Relaxed point defects in RbBN4C4 (I41/a)

Each is one defect in a periodic cell, named by the atoms that it adds and removes. Nearby atoms may have rearranged, and its site needn't be the most stable one. Unless it was free, the lattice is the bulk crystal's, which may come from another functional.

One N vacancy (B8C32N31Rb8, charge -1, atomic moments summing to 0.9 μB), loosely relaxed in r2SCAN+rVV10:
79
Lattice="-7.2818 -7.2818 0 7.2818 -7.2818 0 0 0 15.0405" pbc="T T T"
C 5.515 -7.985 0.271
C 1.697 -2.892 0.257
C -1.742 -7.958 0.382
C 1.73 -10.291 0.466
N -4.739 -9.736 0.939
N 4.699 -8.451 0.97
N -2.62 -8.436 0.99
N 2.604 -9.783 1.053
B -3.697 -9.095 1.826
Rb -0.016 -12.703 1.92
B 3.68 -9.102 1.875
Rb 0.064 -5.539 1.879
N -3.049 -10.144 2.707
N 4.359 -10.146 2.736
N -4.363 -8.04 2.687
N 3.028 -8.055 2.757
C -4.847 -7.179 3.312
C -2.568 -10.967 3.384
C -2.453 -3.719 3.382
C 2.57 -7.232 3.451
C 6.029 -7.287 4.045
C 1.249 -3.698 4.021
C -1.233 -7.273 4.156
C 1.113 -10.978 4.296
N 0.711 -2.871 4.649
N -0.751 -0.856 4.669
N 0.602 -10.147 4.941
N -0.768 -8.082 4.862
B -0.006 -1.864 5.522
Rb -3.714 -5.421 5.718
B -0.083 -9.082 5.773
Rb 3.823 -5.481 5.824
N -0.998 -2.591 6.396
N 1.014 -1.135 6.35
N 0.97 -8.363 6.586
N -1.112 -9.722 6.67
C -5.419 -7.803 6.87
C -1.811 -3.169 7.004
C 1.846 -7.806 7.125
C -1.978 -10.175 7.315
C 1.774 -4.219 7.82
C 5.566 -6.888 7.928
C -1.899 -6.65 7.977
C 1.997 -11.597 8.161
N 0.987 -4.722 8.524
N -0.886 -13.648 8.567
N -1.051 -6.138 8.598
N 1.17 -12.238 8.684
Rb 3.73 -9.161 9.299
Rb -3.992 -8.792 9.436
B -0.001 -5.43 9.425
B 0.203 -13.113 9.519
C -6.322 -6.99 10.306
N 0.733 -6.447 10.266
N -0.679 -4.399 10.297
N -0.495 -12.116 10.459
C 1.234 -7.293 10.9
C -1.168 -3.551 10.938
C -0.949 -11.351 11.218
C 4.668 -7.28 11.555
C 2.546 -10.793 11.699
C -2.353 -7.37 11.764
C 2.42 -3.414 11.793
N 4.252 -6.416 12.225
N -2.914 -6.505 12.315
N -4.252 -4.4 12.285
N 2.936 -4.318 12.325
Rb 0.124 -1.268 12.729
Rb 0.03 -9.192 13.094
B 3.608 -5.403 13.132
B -3.618 -5.456 13.151
N -4.684 -6.125 13.999
N 2.561 -6.122 13.965
N 4.638 -4.774 14.043
N -2.603 -4.798 14.059
C 1.759 -6.686 14.601
C -1.825 -11.6 14.741
C -5.513 -6.552 14.703
C -1.816 -4.368 14.81

One Rb vacancy (B8C32N32Rb7, charge -1), relaxed in r2SCAN+rVV10:
79
Lattice="-7.2818 -7.2818 0 7.2818 -7.2818 0 0 0 15.0405" pbc="T T T"
C 1.902 -10.275 0.198
C 5.393 -7.919 0.215
C -1.83 -7.801 0.417
C 1.819 -3.137 0.426
N -4.645 -9.848 1.036
N 2.654 -9.826 0.973
N -2.651 -8.361 1.032
N 4.634 -8.364 0.985
B -3.644 -9.107 1.9
B 3.644 -9.102 1.851
Rb 0 -5.473 1.876
N 4.387 -10.105 2.711
N 2.903 -8.112 2.728
N -2.911 -10.099 2.768
N -4.371 -8.119 2.778
C 2.339 -7.294 3.342
C -2.328 -3.646 3.317
C -2.461 -10.854 3.54
C -4.82 -7.365 3.551
C -1.235 -7.261 4.151
C 1.234 -3.677 4.153
C 1.443 -10.947 4.362
C 5.849 -7.276 4.364
N 0.741 -10.131 4.823
N -0.718 -8.111 4.764
N 0.719 -2.83 4.773
N -0.741 -0.815 4.832
B -0.008 -9.119 5.64
Rb -3.573 -5.457 5.61
Rb 3.593 -5.473 5.614
B 0.014 -1.822 5.651
N -1.023 -9.824 6.517
N 0.981 -8.376 6.526
N -0.976 -2.565 6.537
N 1.032 -1.116 6.522
C -1.841 -10.338 7.174
C -5.43 -7.876 7.172
C 1.797 -7.851 7.179
C -1.797 -3.082 7.189
C 1.882 -11.511 7.933
C -1.86 -6.685 7.913
C 5.403 -6.71 7.945
C 1.878 -4.245 7.911
N -1.028 -13.448 8.535
N 1.029 -12.043 8.531
N -1.018 -6.164 8.536
N 1.033 -4.761 8.533
B -0.002 -12.74 9.392
Rb -3.64 -9.103 9.402
Rb 3.638 -9.103 9.387
B 0.007 -5.461 9.397
N 0.702 -13.767 10.252
N -0.706 -11.713 10.252
N 0.708 -6.484 10.263
N -0.697 -4.434 10.256
C -1.245 -10.864 10.847
C -6.043 -7.337 10.847
C 1.223 -7.326 10.89
C -1.215 -3.59 10.877
C 2.406 -10.896 11.616
C -2.377 -7.26 11.601
C 4.873 -7.302 11.617
C 2.387 -3.652 11.62
N -2.902 -6.44 12.248
N 4.363 -6.478 12.27
N 2.913 -4.468 12.271
N -4.354 -4.436 12.263
B -3.648 -5.454 13.135
B 3.661 -5.462 13.148
Rb -0.014 -9.053 13.179
Rb 0.013 -1.869 13.185
N -4.653 -6.211 13.954
N 2.65 -6.167 14.024
N -2.636 -4.75 14.011
N 4.673 -4.714 13.967
C -5.469 -6.897 14.439
C -1.788 -11.32 14.457
C 1.798 -6.677 14.64
C -1.79 -4.24 14.635

One interstitial N atom (B8C32N33Rb8, charge -1), loosely relaxed in r2SCAN+rVV10:
81
Lattice="-7.2818 -7.2818 0 7.2818 -7.2818 0 0 0 15.0405" pbc="T T T"
N 1.001 -10.633 0.125
C -2.291 -11.82 0.268
C 2.067 -10.104 0.252
N 3.212 -9.571 0.272
C -1.958 -8.029 0.452
C 6.025 -7.6 0.643
C 1.688 -3.171 0.777
N 5.098 -8.193 1.031
N -2.713 -8.512 1.203
B 3.858 -9.006 1.434
N 2.529 -2.615 1.369
Rb -0.295 -5.533 1.815
Rb 0.18 -12.546 2.001
B -3.704 -9.143 2.152
N 2.961 -8.058 2.285
N 4.377 -10.069 2.459
C 2.176 -7.356 2.788
N -4.387 -8.054 2.954
N -2.989 -10.089 3.088
C -2.569 -3.672 3.147
C -4.898 -7.181 3.539
C -2.457 -10.874 3.774
C 5.967 -7.261 4.123
C 1.071 -3.862 4.241
C 1.335 -10.877 4.385
C -1.218 -7.144 4.379
N -0.768 -0.838 4.699
N 0.571 -2.945 4.768
N 0.735 -10.044 4.942
N -0.682 -7.994 4.975
Rb 3.376 -5.861 5.31
Rb -3.563 -5.31 5.631
B -0.071 -1.842 5.578
B 0.013 -9.045 5.808
N 0.996 -1.128 6.383
N -1.086 -2.46 6.524
N -1.008 -9.762 6.655
N 1.041 -8.377 6.705
C -5.439 -7.847 6.961
C -1.842 -10.293 7.28
C -1.887 -2.884 7.264
C 1.883 -7.96 7.404
C 5.382 -6.581 7.673
C 1.861 -4.352 7.706
C 1.889 -11.562 7.986
C -1.935 -6.601 8.001
N -1.077 -13.441 8.39
N 1.046 -4.772 8.435
N 1.005 -12.085 8.545
N -1.058 -6.074 8.567
B -0.08 -12.794 9.329
Rb -3.804 -9.106 9.294
B 0.032 -5.398 9.373
Rb 3.692 -9.116 9.685
N 0.568 -13.859 10.189
N -0.803 -11.786 10.19
N 0.722 -6.433 10.23
N -0.583 -4.319 10.237
C -1.338 -10.942 10.797
C -6.224 -7.408 10.85
C 1.263 -7.296 10.806
C -1.049 -3.458 10.877
C -2.463 -7.336 11.422
C 2.274 -10.982 11.743
C 2.534 -3.504 11.698
C 4.847 -7.251 11.929
N -2.942 -6.533 12.123
N -4.383 -4.522 12.289
N 2.923 -4.341 12.416
N 4.246 -6.438 12.515
Rb -0.191 -9.112 13.101
B -3.576 -5.532 13.078
B 3.444 -5.441 13.331
Rb 0.115 -1.755 13.375
N -2.472 -4.825 13.816
N 2.253 -6.137 13.94
N -4.474 -6.268 14.035
C -1.618 -4.221 14.335
C 1.301 -6.634 14.402
N 4.312 -4.856 14.406
C -5.169 -6.831 14.789

N in place of one Rb atom (B8C32N33Rb7, charge -2), loosely relaxed in r2SCAN+rVV10:
80
Lattice="-7.2818 -7.2818 0 7.2818 -7.2818 0 0 0 15.0405" pbc="T T T"
C 1.897 -10.386 0.116
C 5.342 -8.015 0.077
C -1.831 -7.803 0.394
C 1.831 -3.078 0.48
N 2.632 -9.903 0.887
N 4.596 -8.453 0.864
N -2.664 -8.296 1.048
N -4.673 -9.745 1.097
B 3.623 -9.163 1.769
B -3.7 -8.951 1.953
Rb -0.007 -5.391 1.981
N 4.359 -10.147 2.639
N 2.859 -8.159 2.605
N -4.418 -7.879 2.723
N -3.023 -9.874 2.926
C 2.241 -7.345 3.169
C -2.365 -3.666 3.281
N 5.847 -6.558 3.444
C -4.791 -7.044 3.457
C -2.64 -10.533 3.816
C 6.041 -7.45 4.205
C -1.245 -7.217 4.243
C 1.179 -3.654 4.263
C 1.493 -10.868 4.419
N 0.759 -10.079 4.875
N -0.719 -8.057 4.862
N 0.617 -2.854 4.904
N 6.019 -8.391 5.064
Rb 3.828 -5.715 5.381
B 0.021 -9.073 5.703
Rb -3.548 -5.37 5.69
B -0.245 -1.847 5.731
N 0.846 -1.035 6.509
N -0.952 -9.764 6.631
N 1.042 -8.325 6.55
N -0.946 -2.752 6.794
C -5.613 -7.627 6.972
C 1.878 -7.835 7.204
C -1.722 -10.244 7.367
C -1.654 -3.396 7.462
C 2.019 -4.379 7.88
C 1.896 -11.386 8.028
C -1.804 -6.825 8.022
C 5.345 -6.576 8.037
N -0.909 -6.289 8.55
N 1.165 -4.89 8.496
N -1.049 -13.325 8.58
N 1.035 -11.943 8.589
Rb -3.868 -9.043 9.185
Rb 3.799 -9.075 9.285
B 0.002 -12.657 9.429
B 0.139 -5.572 9.366
N 0.845 -6.584 10.246
N -0.541 -4.539 10.241
N 0.69 -13.726 10.26
N -0.671 -11.647 10.333
C -6.109 -7.333 10.848
C 1.345 -7.391 10.928
C -1.053 -3.699 10.872
C -1.183 -10.806 10.964
C -2.439 -7.279 11.448
C 2.532 -10.83 11.543
C 2.479 -3.643 11.529
C 4.855 -7.346 11.656
N -2.897 -6.45 12.135
N 2.94 -4.472 12.213
N -4.26 -4.388 12.193
N 4.339 -6.506 12.284
B -3.596 -5.449 13.046
B 3.645 -5.461 13.134
Rb 0.001 -9.008 13.235
Rb 0.058 -1.922 13.195
N -4.631 -6.19 13.84
N -2.558 -4.789 13.925
N 4.654 -4.705 13.945
N 2.599 -6.141 13.99
C -5.469 -6.892 14.257
C -1.808 -11.272 14.377
C 1.742 -6.622 14.622
C -1.7 -4.324 14.57

N in place of one Rb atom (B8C32N33Rb7, charge -1, atomic moments summing to 0.7 μB), loosely relaxed in r2SCAN+rVV10:
80
Lattice="-7.2818 -7.2818 0 7.2818 -7.2818 0 0 0 15.0405" pbc="T T T"
C 5.389 -8.032 0.225
C 1.742 -10.075 0.307
C 1.918 -3.105 0.369
C -1.661 -7.94 0.578
N -4.515 -9.952 1.044
N 4.622 -8.421 1.022
N 2.54 -9.709 1.083
N -2.438 -8.593 1.155
B 3.617 -9.082 1.929
Rb 0.051 -5.448 1.919
B -3.479 -9.341 1.966
N -0.258 -13.9 2.624
N -2.847 -10.446 2.783
N 4.305 -10.141 2.768
N 2.987 -8.041 2.845
N -4.127 -8.365 2.915
C -2.46 -3.737 3.343
C -2.507 -11.297 3.513
C 2.503 -7.202 3.5
C -4.515 -7.579 3.69
C 6.745 -7.06 3.701
C 0.811 -3.225 3.903
C -1.122 -7.313 4.143
C 1.349 -11.131 4.496
N 0.401 -2.389 4.613
N -0.714 -8.187 4.806
N 6.387 -7.47 4.832
N 0.687 -10.263 4.917
B -0.249 -1.387 5.537
B -0.05 -9.211 5.695
Rb -3.568 -5.495 5.651
Rb 3.865 -5.728 5.865
N -1.323 -2.134 6.319
N 0.796 -0.865 6.509
N -1.096 -9.881 6.566
N 0.951 -8.477 6.576
C -2.115 -2.772 6.892
C -1.914 -10.425 7.199
C 1.783 -7.913 7.173
C -5.627 -7.818 7.23
C 1.739 -4.199 7.687
C 1.878 -11.606 8.019
C -1.916 -6.812 7.956
C 5.347 -6.797 8.354
N 0.928 -4.706 8.36
N -1.078 -6.186 8.477
N 1.021 -12.074 8.663
N -1.049 -13.459 8.798
B -0.044 -5.419 9.272
Rb 3.545 -9.199 9.445
Rb -3.742 -9.098 9.395
B 0.007 -12.716 9.585
N 0.714 -6.409 10.126
N -0.755 -4.406 10.14
N -0.678 -11.629 10.38
N 0.722 -13.715 10.467
C 1.283 -7.226 10.737
C -1.309 -3.61 10.792
C -1.244 -10.726 10.862
C -6.023 -7.326 10.998
C -2.433 -7.136 11.519
C 2.38 -3.778 11.514
C 4.891 -7.438 11.678
C 2.312 -10.799 11.827
N -2.934 -6.35 12.226
N 2.94 -4.558 12.18
N 4.375 -6.573 12.272
N 2.885 -11.643 12.396
B 3.706 -5.498 13.103
Rb -0.007 -8.859 13.158
B -3.664 -5.425 13.191
Rb 0.002 -1.969 13.206
N -2.54 -11.983 13.835
N -4.648 -6.241 13.97
N 2.704 -6.16 14.022
N -2.634 -4.745 14.065
C -1.694 -11.263 14.2
C -5.45 -7.001 14.355
C 1.865 -6.611 14.7
C -1.773 -4.268 14.697

N in place of one C atom (B8C31N33Rb8, charge +1), loosely relaxed in r2SCAN+rVV10:
80
Lattice="-7.2818 -7.2818 0 7.2818 -7.2818 0 0 0 15.0405" pbc="T T T"
C 1.88 -10.459 0.35
C 5.381 -7.682 0.351
C -1.822 -7.81 0.487
C 1.779 -3.117 0.525
N 2.659 -9.854 0.979
N 4.603 -8.309 0.959
N -4.657 -9.842 1.108
N -2.652 -8.365 1.094
B 3.64 -9.083 1.835
Rb 0.018 -12.757 1.866
Rb 0.038 -5.47 1.918
B -3.642 -9.111 1.961
N 4.426 -10.056 2.682
N 2.895 -8.102 2.709
N -2.898 -10.122 2.803
N -4.37 -8.115 2.836
C 2.328 -7.278 3.315
C -2.243 -3.586 3.259
C -2.321 -10.944 3.403
C -4.93 -7.306 3.467
C 1.401 -10.927 4.053
C -1.218 -7.264 4.223
C 6.06 -7.229 4.226
C 1.249 -3.645 4.33
N 0.85 -10.109 4.681
N -0.631 -8.109 4.778
N 0.7 -2.817 4.947
N -0.719 -0.773 4.885
Rb -3.493 -5.388 5.477
B 0.119 -9.142 5.581
Rb 3.6 -5.525 5.555
B -0.069 -1.812 5.768
N -0.871 -9.933 6.42
N 1.114 -8.453 6.49
N -1.141 -2.529 6.564
N 0.878 -1.131 6.743
C -1.63 -10.591 7.016
C 1.907 -7.953 7.188
C -1.991 -3.024 7.197
C -5.728 -7.932 7.566
C 1.911 -11.693 7.81
C -1.886 -6.695 7.922
C 5.381 -6.76 7.976
C 1.926 -4.287 7.963
N 1.007 -12.072 8.456
N -1.048 -6.144 8.524
N 1.039 -4.784 8.54
N -1.078 -13.434 8.55
Rb -3.418 -9.287 9.137
B -0.134 -12.55 9.217
B -0.019 -5.453 9.392
Rb 3.627 -9.03 9.556
N -0.675 -11.629 10.208
N -0.714 -4.404 10.237
N 0.651 -6.483 10.279
N 0.737 -13.797 10.352
C -1.216 -3.541 10.847
C 1.179 -7.325 10.895
C -1.036 -10.84 11
N -6.062 -7.248 11.028
C -2.593 -7.425 11.491
C 2.353 -11.023 11.582
C 5.075 -7.007 11.6
C 2.451 -3.332 11.661
N -3.043 -6.612 12.202
N 4.417 -6.249 12.2
N -4.434 -4.571 12.242
N 2.973 -4.207 12.238
B -3.728 -5.604 13.104
B 3.665 -5.263 13.083
Rb 0.025 -8.988 13.323
Rb -0.157 -2.02 13.382
N -4.767 -6.323 13.935
N 2.634 -6.012 13.89
N -2.618 -11.865 13.987
N -2.707 -4.922 13.974
C -5.612 -6.908 14.494
C 1.807 -6.582 14.49
C -1.872 -4.403 14.608
C -1.787 -11.379 14.653

B in place of one N atom (B9C32N31Rb8, charge -2), loosely relaxed in r2SCAN+rVV10:
80
Lattice="-7.2818 -7.2818 0 7.2818 -7.2818 0 0 0 15.0405" pbc="T T T"
C -1.623 -8.007 0.298
C 1.773 -10.243 0.448
C 1.741 -2.984 0.401
C 5.575 -7.91 0.616
N -4.659 -9.72 0.943
N -2.529 -8.427 0.911
N 2.611 -9.775 1.115
N 4.726 -8.474 1.19
Rb -0.105 -5.385 1.709
B -3.592 -9.055 1.78
Rb 0.005 -12.669 1.865
B 3.653 -9.147 2.011
N -2.942 -10.111 2.659
N -4.225 -8 2.662
N 4.263 -10.229 2.881
N 2.994 -8.107 2.897
C -2.486 -10.956 3.326
C -4.7 -7.181 3.349
C 2.535 -7.249 3.547
C -2.644 -3.828 3.554
C 1.184 -3.629 3.928
C -1.094 -7.228 3.984
C 6.161 -7.183 4.158
C 1.025 -10.989 4.305
N 0.697 -2.841 4.642
N -0.727 -8.022 4.761
N -0.655 -0.779 4.774
N 0.553 -10.117 4.923
B 0.019 -1.869 5.593
B -0.116 -9.015 5.73
Rb 3.839 -5.433 5.767
Rb -3.978 -5.5 5.945
N -1.036 -2.63 6.361
N 0.934 -8.306 6.549
N 1.032 -1.238 6.497
N -1.19 -9.63 6.588
C -1.896 -3.244 6.86
C -5.395 -8.025 7.129
C 1.842 -7.792 7.078
C -2.075 -10.132 7.168
C 1.692 -4.339 7.625
C 5.556 -6.874 7.831
C -1.912 -6.629 7.924
C 1.741 -11.231 8.061
N 0.947 -4.763 8.42
N -0.997 -13.502 8.472
N 0.927 -11.907 8.561
N -1.059 -6.168 8.577
Rb 3.831 -9.112 9.267
B -0.029 -12.771 9.428
B 0.009 -5.454 9.384
Rb -3.797 -8.749 9.782
N -0.89 -11.735 10.186
N 0.783 -6.467 10.193
N -0.655 -4.439 10.278
B -6.458 -6.541 10.431
C -1.496 -10.921 10.767
C 1.332 -7.313 10.785
C -1.154 -3.59 10.91
C -5.633 -7.276 11.247
C 2.638 -10.846 11.552
C 4.777 -7.361 11.618
C 2.321 -3.81 11.558
C -1.968 -7.301 12.004
N -4.329 -4.546 12.104
N -2.854 -6.6 12.306
N 4.32 -6.524 12.299
N 2.872 -4.53 12.299
Rb 0.142 -9.393 12.874
B -3.732 -5.597 13.001
Rb 0.11 -1.482 12.963
B 3.644 -5.493 13.155
N -4.768 -6.241 13.888
N -2.779 -4.817 13.963
N 4.685 -4.752 13.979
N 2.688 -6.19 14.113
C -1.747 -11.526 14.601
C -2.041 -4.274 14.689
C -5.443 -6.544 14.796
C 1.933 -6.68 14.858

B in place of one N atom (B9C32N31Rb8, charge -1, atomic moments summing to 0.5 μB), loosely relaxed in r2SCAN+rVV10:
80
Lattice="-7.2818 -7.2818 0 7.2818 -7.2818 0 0 0 15.0405" pbc="T T T"
C -1.667 -7.967 0.275
C 1.81 -10.254 0.437
C 1.794 -3.067 0.373
C 5.566 -7.857 0.626
N -4.631 -9.782 0.933
N -2.539 -8.43 0.903
N 2.629 -9.769 1.117
N 4.715 -8.418 1.199
Rb -0.048 -5.447 1.734
B -3.589 -9.081 1.774
Rb 0.024 -12.685 1.911
B 3.656 -9.121 2.018
N -4.264 -8.026 2.624
N -2.917 -10.106 2.666
N 4.308 -10.199 2.859
N 2.963 -8.105 2.901
C -2.434 -10.937 3.331
C -4.768 -7.19 3.268
C -2.527 -3.793 3.491
C 2.491 -7.256 3.553
C 1.203 -3.637 3.937
C -1.154 -7.264 3.976
C 6.083 -7.195 4.189
C 1.096 -10.998 4.319
N 0.714 -2.84 4.639
N -0.741 -8.04 4.747
N -0.693 -0.798 4.763
N 0.59 -10.124 4.908
B 0.018 -1.868 5.569
B -0.104 -9.031 5.699
Rb 3.774 -5.396 5.744
Rb -3.816 -5.515 5.784
N -1.001 -2.621 6.392
N 0.93 -8.309 6.531
N 1.046 -1.212 6.452
N -1.182 -9.646 6.557
C -1.843 -3.21 6.949
C -5.387 -7.968 7.061
C 1.809 -7.771 7.084
C -2.063 -10.126 7.159
C 1.713 -4.309 7.755
C 1.743 -11.295 7.896
C 5.501 -6.818 7.922
C -1.934 -6.675 7.97
N -1.028 -13.411 8.493
N 0.885 -11.844 8.47
N 0.943 -4.774 8.503
N -1.075 -6.204 8.608
Rb 3.712 -9.156 9.261
B -0.07 -12.621 9.382
B -0.016 -5.491 9.423
Rb -3.784 -8.93 9.628
N -0.903 -11.579 10.126
N 0.746 -6.516 10.234
N -0.702 -4.482 10.312
B 0.756 -13.673 10.417
C -1.492 -10.795 10.763
C 1.304 -7.366 10.809
C -1.242 -3.668 10.955
C -5.867 -7.37 11.163
C 2.47 -10.974 11.517
C 4.831 -7.426 11.585
C 2.335 -3.866 11.602
C -2.111 -7.294 11.958
N -4.302 -4.48 12.214
N 4.372 -6.606 12.281
N 2.921 -4.6 12.301
N -2.817 -6.471 12.394
Rb 0.112 -9.321 12.995
B 3.693 -5.576 13.147
Rb 0.011 -1.676 13.117
B -3.618 -5.444 13.152
N -4.639 -6.118 14.034
N 4.734 -4.832 13.96
N -2.657 -4.654 14.029
N 2.724 -6.278 14.081
C -1.703 -11.58 14.566
C -5.46 -6.572 14.731
C -1.87 -4.068 14.665
C 1.919 -6.755 14.781

C in place of one N atom (B8C33N31Rb8, charge -1), loosely relaxed in r2SCAN+rVV10:
80
Lattice="-7.2818 -7.2818 0 7.2818 -7.2818 0 0 0 15.0405" pbc="T T T"
C 1.757 -10.302 0.422
C -1.751 -7.899 0.385
C 5.526 -7.883 0.419
C 1.771 -3.046 0.377
N -4.674 -9.792 0.994
N 2.609 -9.789 1.037
N -2.602 -8.41 1.002
N 4.681 -8.412 1.031
Rb -0.003 -12.741 1.86
B -3.645 -9.097 1.856
B 3.647 -9.099 1.893
Rb -0.005 -5.46 1.863
N -2.956 -10.13 2.725
N -4.335 -8.067 2.724
N 4.333 -10.132 2.76
N 2.954 -8.069 2.761
C -4.85 -7.224 3.35
C -2.436 -10.968 3.354
C 2.442 -7.233 3.399
C -2.441 -3.688 3.398
C 6.035 -7.271 4.101
C -1.246 -7.237 4.112
C 1.245 -3.677 4.089
C 1.171 -10.944 4.156
N 0.715 -2.845 4.716
N -0.721 -0.822 4.73
N 0.652 -10.116 4.798
N -0.741 -8.066 4.764
B 0.013 -1.829 5.595
B -0.055 -9.084 5.654
Rb 3.697 -5.457 5.718
Rb -3.698 -5.419 5.709
N 1.046 -1.111 6.421
N -1.097 -9.758 6.511
N 0.972 -8.371 6.502
N -0.991 -2.548 6.464
C -5.361 -7.827 6.952
C -1.969 -10.261 7.107
C 1.814 -7.833 7.11
C -1.817 -3.104 7.077
C 1.786 -4.207 7.834
C 1.784 -11.426 7.913
C 5.46 -6.773 7.906
C -1.821 -6.704 7.863
N -1.003 -13.49 8.52
N 0.97 -11.998 8.527
N -1.01 -6.192 8.531
N 0.991 -4.731 8.513
B 0.026 -12.806 9.446
Rb 3.66 -9.142 9.355
B 0 -5.462 9.392
Rb -3.746 -8.977 9.51
N -0.765 -11.751 10.243
N 0.739 -6.474 10.237
C -6.487 -6.537 10.318
N -0.731 -4.465 10.258
C -1.327 -10.933 10.859
C 1.271 -7.299 10.872
C -1.289 -3.651 10.885
C -5.817 -7.354 10.967
C 2.323 -3.79 11.626
C 2.451 -10.833 11.721
C 4.774 -7.429 11.699
C -2.213 -7.236 11.807
N 4.325 -6.567 12.349
N 2.89 -4.546 12.316
N -4.305 -4.401 12.327
N -2.83 -6.417 12.367
Rb 0.078 -1.649 12.97
Rb 0.005 -9.196 13.066
B 3.629 -5.527 13.189
B -3.606 -5.42 13.191
N 4.644 -4.784 14.033
N 2.627 -6.227 14.09
N -4.615 -6.138 14.061
N -2.62 -4.683 14.084
C -1.817 -11.52 14.662
C 1.804 -6.746 14.737
C -5.424 -6.643 14.736
C -1.814 -4.171 14.759

C in place of one B atom (B7C33N32Rb8, charge -1), loosely relaxed in r2SCAN+rVV10:
80
Lattice="-7.2818 -7.2818 0 7.2818 -7.2818 0 0 0 15.0405" pbc="T T T"
C 1.731 -2.969 0.136
C 5.513 -7.96 0.243
C 1.745 -10.301 0.44
C -1.758 -8.001 0.376
N -4.722 -9.836 0.852
N 4.687 -8.414 0.935
N 2.607 -9.768 1.022
N -2.638 -8.498 0.965
B -3.716 -9.186 1.777
B 3.671 -9.073 1.846
Rb -0.071 -12.771 1.866
Rb 0.028 -5.577 1.968
N -4.425 -8.15 2.619
N -3.068 -10.236 2.651
N 4.374 -10.091 2.715
N 3.013 -8.017 2.708
C -4.973 -7.29 3.19
C -2.561 -11.07 3.296
C -2.374 -3.658 3.318
C 2.522 -7.172 3.35
C 1.217 -10.909 3.993
C -1.394 -7.362 4.072
C 6.141 -7.262 4.202
C 1.139 -3.727 4.159
N 0.71 -10.106 4.673
N -0.797 -8.151 4.694
N 0.702 -2.884 4.841
N -0.619 -0.79 4.863
Rb -3.735 -5.489 5.533
B -0.017 -9.126 5.567
B 0.106 -1.804 5.728
Rb 3.711 -5.459 5.765
N -0.988 -9.87 6.442
N 0.976 -8.335 6.378
N -6.055 -8.414 6.488
N -0.879 -2.427 6.68
C 1.754 -7.675 6.945
C -1.784 -10.448 7.072
C -5.117 -8.001 7.054
C -1.679 -2.789 7.456
C 1.939 -11.409 7.613
C -1.701 -6.52 7.704
C 5.273 -6.801 8.029
C 1.967 -4.083 8.053
N -0.939 -6.024 8.44
N 1.356 -11.165 8.607
N 1.091 -4.616 8.616
N 5.993 -6.437 8.896
Rb 3.344 -9.186 9.414
Rb -3.315 -9.064 9.417
B 0.028 -5.362 9.391
C -0.542 -13.26 9.915
N 0.589 -13.892 10.248
N 0.696 -6.425 10.239
N -0.715 -4.405 10.292
N -0.896 -12.103 10.503
C -5.717 -7.228 10.491
C 1.159 -7.269 10.903
C -1.282 -11.111 11.015
C -1.234 -3.643 11.012
C 4.792 -7.377 11.693
C 2.368 -3.541 11.674
C -2.272 -7.283 11.769
C 2.458 -10.762 12.007
N 2.894 -4.416 12.244
N 4.254 -6.504 12.259
N -2.826 -6.458 12.382
N -4.245 -4.394 12.452
Rb 0.097 -1.544 12.854
Rb -0.028 -9.184 13.073
B 3.574 -5.458 13.102
B -3.555 -5.464 13.253
N 2.534 -6.142 13.971
N 4.605 -4.792 13.992
N -4.606 -6.195 14.073
N -2.56 -4.807 14.183
C 1.72 -6.645 14.643
C -1.848 -11.603 14.669
C -5.482 -6.679 14.678
C -1.766 -4.308 14.882
